Relaxed surfaces of Mn8Si2B3 (Pmmn)

Miller indices refer to the conventional cell with roughly a = 2.9 Å, b = 15.0 Å, c = 6.1 Å. A slab's termination, or an adsorbate's site, needn't be the most stable one. Unless it was free, the lattice is the bulk crystal's, which may come from another functional.

A (001) slab (12 B, 32 Mn and 8 Si atoms, net moment 2.8 μB), relaxed in r2SCAN with the first 18 atoms held:
52
Lattice="3.0142 0 0 0 15.2289 0 0 0 25.7371" pbc="T T F"
Mn 2.261 0.459 10.944
Mn 2.261 7.155 10.944
Mn 2.261 3.807 11.758
Si 2.261 9.521 11.874
Si 2.261 13.322 11.874
Si 0.754 1.907 12.346
Si 0.754 5.708 12.346
Mn 0.754 11.422 12.461
Mn 0.754 8.074 13.276
Mn 0.754 14.769 13.276
Mn 0.754 3.807 13.934
Mn 2.261 10.112 14.234
Mn 2.261 12.731 14.234
Mn 2.261 1.654 14.283
Mn 2.261 5.96 14.283
B 2.261 8.037 14.955
B 0.754 11.422 15.013
B 2.261 14.806 14.955
Mn 0.754 8.009 7.172
Mn 0.754 14.835 7.172
Mn 0.754 3.807 7.581
Mn 2.261 10.116 7.963
Mn 2.261 12.727 7.963
Mn 2.261 1.687 8.196
Mn 2.261 5.927 8.196
B 2.261 8.033 8.844
B 2.261 14.811 8.844
B 0.754 11.422 8.904
B 0.754 0.429 9.287
B 2.261 3.807 9.297
B 0.754 7.185 9.287
Mn 0.754 9.274 9.933
Mn 0.754 13.57 9.933
Mn 0.754 2.522 10.002
Mn 0.754 5.092 10.002
Mn 2.261 11.422 10.267
B 2.261 3.807 15.323
B 0.754 0.416 15.399
B 0.754 7.198 15.399
Mn 0.754 9.291 16.072
Mn 0.754 13.552 16.072
Mn 0.754 2.507 16.155
Mn 0.754 5.107 16.155
Mn 2.261 11.422 16.416
Mn 2.261 0.446 17.077
Mn 2.261 7.168 17.077
Mn 2.261 3.807 18.019
Si 2.261 9.497 18.058
Si 2.261 13.346 18.058
Si 0.754 1.823 18.524
Si 0.754 5.792 18.524
Mn 0.754 11.422 18.518
